Relaxed point defects in HfSnBa2O6 (Fm-3m)

Each is one defect in a periodic cell, named by the atoms that it adds and removes. Nearby atoms may have rearranged, and its site needn't be the most stable one. Unless it was free, the lattice is the bulk crystal's, which may come from another functional.

F in place of one O atom (Ba12FHf6O35Sn6, charge -1), loosely relaxed in r2SCAN:
60
Lattice="8.3044 4.1522 -4.1522 4.1522 -8.3044 -4.1522 -4.1522 -4.1522 -8.3044" pbc="T T T"
Ba 6.192 -6.182 -14.497
O 2.08 -8.318 -12.482
O 8.36 -6.252 -12.489
O 4.143 -6.175 -12.457
Sn 4.158 -4.121 -12.469
O 6.246 -4.139 -12.484
Hf 4.168 -8.26 -12.437
Hf 8.323 -4.182 -12.442
O 4.176 -2.047 -12.444
O 6.213 -8.18 -12.311
O 0.295 -4.224 -10.589
O 0.071 -8.316 -10.377
Ba 2.077 -6.22 -10.376
Ba 6.214 -6.235 -10.371
O 8.214 -4.2 -10.371
O 4.173 -4.15 -10.381
Ba 2.013 -2.133 -10.354
Ba 2.135 -10.29 -10.329
O 4.104 -8.271 -10.336
Ba 6.247 -2.159 -10.332
O 3.728 -0.019 -10.346
Sn -0.081 -4.161 -8.396
O 10.296 -4.165 -8.434
O 6.222 -0.015 -8.404
Sn 4.183 -8.304 -8.254
O 0.189 -6.369 -8.272
O 4.17 -6.236 -8.266
O 8.269 -6.231 -8.313
O 2.098 -4.158 -8.318
Hf 4.115 -4.158 -8.295
O 6.207 -4.152 -8.255
Sn 8.26 -4.163 -8.299
Hf 12.258 -4.15 -8.26
O 4.143 -2.085 -8.316
O 8.286 -2.087 -8.293
O 0.171 -1.925 -8.284
Sn 4.118 -0.004 -8.338
O 2.124 -8.384 -8.188
F -2.479 -4.143 -7.487
Ba 2.026 -6.178 -6.264
Ba 2.049 -2.095 -6.258
O 4.212 0 -6.291
Ba 6.218 2.033 -6.254
Ba 6.25 -6.215 -6.215
O 4.143 -4.188 -6.225
O 8.342 -4.12 -6.227
Ba 6.223 -2.065 -6.23
O 8.324 0.033 -6.231
O 4.315 -8.304 -6.15
O 0.162 -4.143 -6.145
O 6.266 0.036 -4.3
Hf 0.004 -4.157 -4.163
Sn 4.158 -4.172 -4.152
O 4.163 -2.102 -4.218
O 2.1 -0.007 -4.163
Hf 4.179 -0.015 -4.217
O 4.151 -6.254 -4.143
O 2.1 -4.165 -4.063
O 0.035 -2.072 -4.117
Ba 2.12 -2.098 -2.088

F in place of one O atom (Ba12FHf6O35Sn6, atomic moments summing to 0.9 μB), loosely relaxed in r2SCAN:
60
Lattice="8.3044 4.1522 -4.1522 4.1522 -8.3044 -4.1522 -4.1522 -4.1522 -8.3044" pbc="T T T"
Ba 6.203 -6.2 -14.503
Hf 4.153 -8.283 -12.457
O 6.229 -8.276 -12.478
O 8.31 -6.253 -12.475
Hf 8.309 -4.179 -12.456
O 6.232 -4.139 -12.456
O 4.136 -2.054 -12.453
O 2.074 -8.309 -12.447
O 4.151 -6.204 -12.448
Sn 4.149 -4.135 -12.45
O 0.066 -4.162 -10.465
Ba 2.095 -10.376 -10.379
O 0.012 -8.329 -10.383
O 4.155 -8.295 -10.373
Ba 2.077 -6.24 -10.39
Ba 6.221 -6.242 -10.391
O 8.29 -4.176 -10.379
O 4.161 -4.136 -10.38
Ba 2.043 -2.098 -10.364
Ba 6.244 -2.076 -10.384
O 4.139 -0.012 -10.405
O 2.087 -8.364 -8.307
Sn 4.154 -8.308 -8.295
O 0.088 -6.319 -8.304
O 4.16 -6.233 -8.295
O 8.278 -6.23 -8.315
Sn 0.104 -4.158 -8.304
Hf 4.17 -4.156 -8.304
O 6.219 -4.154 -8.312
Sn 8.255 -4.156 -8.304
O 10.294 -4.155 -8.299
Hf 12.253 -4.153 -8.306
F -2.302 -4.143 -8.316
O 2.145 -4.147 -8.303
O 4.169 -2.079 -8.318
O 8.284 -2.081 -8.293
O 0.054 -1.996 -8.308
Sn 4.149 -0.011 -8.324
O 6.231 0.004 -8.315
Hf 8.309 -0.005 -8.281
O 4.144 -0.005 -6.256
Ba 6.203 2.04 -6.255
O 4.127 -8.299 -6.21
Ba 2.048 -6.21 -6.247
Ba 6.24 -6.233 -6.226
O 4.168 -4.171 -6.226
O 8.273 -4.136 -6.23
Ba 2.076 -2.071 -6.222
Ba 6.222 -2.066 -6.218
O 8.317 0.01 -6.207
O 0.078 -4.145 -6.142
O 4.131 -6.25 -4.155
Sn 4.153 -4.165 -4.151
O 4.148 -2.086 -4.173
Hf 4.154 -0.002 -4.177
O 6.23 0.012 -4.192
O 2.087 -4.156 -4.104
O 0.017 -2.077 -4.123
O 2.075 -0.007 -4.143
Ba 2.096 -2.084 -2.082
